Relaxed point defects in MgHg2Cd2Te5 (I-4m2)

Each is one defect in a periodic cell, named by the atoms that it adds and removes. Nearby atoms may have rearranged, and its site needn't be the most stable one. Unless it was free, the lattice is the bulk crystal's, which may come from another functional.

One interstitial Li atom (Cd20Hg20LiMg10Te50, charge +1), relaxed in r2SCAN+rVV10:
101
Lattice="13.8174 -4.6058 0 -4.6058 -13.8174 0 2.3029 2.3029 -16.217" pbc="T T T"
Mg 2.318 -11.507 -16.208
Mg 6.918 -11.51 -16.208
Mg 11.524 -11.512 -16.206
Mg 2.31 -6.904 -16.206
Mg 6.913 -6.906 -16.211
Mg 6.914 -2.299 -16.215
Te 6.905 -4.599 -14.652
Te 11.502 -4.604 -14.668
Te 2.333 0 -14.668
Te 6.918 0.004 -14.653
Te 6.912 -13.821 -14.647
Te 11.532 -13.821 -14.646
Te 2.31 -9.206 -14.647
Te 6.91 -9.208 -14.647
Te 11.512 -9.202 -14.645
Te 2.312 -4.594 -14.646
Cd 13.827 -4.607 -13.092
Cd 4.608 -13.806 -13.007
Cd 9.223 -13.77 -13.04
Cd 0.017 -9.201 -13.006
Cd 4.609 -9.212 -13.007
Cd 9.207 -9.227 -13.007
Cd 0.005 -4.665 -13.041
Cd 4.612 -4.614 -13.003
Cd 9.204 -4.609 -13.017
Cd 4.624 0.004 -13.012
Te 9.224 -16.132 -11.374
Te 0.025 -11.511 -11.39
Te 4.612 -11.512 -11.38
Te 9.219 -11.519 -11.365
Te 0.013 -6.912 -11.363
Te 4.611 -6.912 -11.381
Te 9.196 -6.913 -11.391
Te 13.828 -6.904 -11.377
Te 4.62 -2.3 -11.391
Te 9.202 -2.305 -11.391
Hg -2.226 -11.486 -9.716
Hg 2.318 -11.489 -9.739
Hg 6.904 -11.503 -9.739
Hg 11.523 -11.514 -9.736
Hg 2.322 -6.918 -9.735
Hg 6.898 -6.929 -9.736
Hg 11.452 -6.941 -9.726
Li 13.856 -4.625 -9.692
Hg 2.371 -2.331 -9.707
Hg 6.906 -2.307 -9.738
Hg 11.458 -2.26 -9.721
Te 2.332 -13.81 -8.129
Te 6.926 -13.8 -8.093
Te -2.29 -9.202 -8.094
Te 2.318 -9.208 -8.1
Te 6.913 -9.216 -8.1
Te 11.525 -9.223 -8.093
Te 2.309 -4.622 -8.094
Te 6.905 -4.613 -8.12
Te 11.496 -4.604 -8.065
Te 2.372 0.001 -8.051
Hg 4.619 -13.805 -6.463
Hg 9.232 -13.81 -6.458
Hg 0.023 -9.207 -6.476
Hg 4.614 -9.22 -6.464
Hg 9.21 -9.23 -6.473
Hg 0.007 -4.625 -6.458
Hg 4.613 -4.631 -6.467
Hg 9.09 -4.612 -6.368
Hg 13.847 -4.609 -6.393
Hg 0.182 -13.826 -6.342
Te 9.225 -16.106 -4.815
Te 0.005 -11.491 -4.814
Te 4.611 -11.516 -4.824
Te 9.221 -11.517 -4.823
Te 0.006 -6.921 -4.827
Te 4.609 -6.919 -4.828
Te 9.225 -6.939 -4.817
Te 0.007 -2.324 -4.819
Te 4.605 -2.338 -4.811
Te 9.226 -2.282 -4.816
Cd 6.927 -16.12 -3.18
Cd -2.294 -11.516 -3.18
Cd 2.316 -11.513 -3.187
Cd 6.917 -11.521 -3.198
Cd 11.524 -11.524 -3.197
Cd 2.307 -6.919 -3.2
Cd 6.907 -6.915 -3.198
Cd 11.526 -6.912 -3.184
Cd 2.3 -2.302 -3.178
Cd 6.918 -2.305 -3.187
Te -2.289 -13.817 -1.553
Te 2.312 -13.819 -1.558
Te 6.919 -13.817 -1.55
Te 2.306 -9.212 -1.553
Te 6.908 -9.219 -1.563
Te 11.521 -9.222 -1.56
Te 2.311 -4.616 -1.564
Te 6.912 -4.613 -1.564
Te 11.525 -4.609 -1.555
Te -2.296 -9.212 -1.55
Mg -4.592 -13.811 -0.002
Mg 9.214 -9.214 -0.01
Mg 0.009 -4.608 -0.009
Mg 9.216 -4.6 -0.007
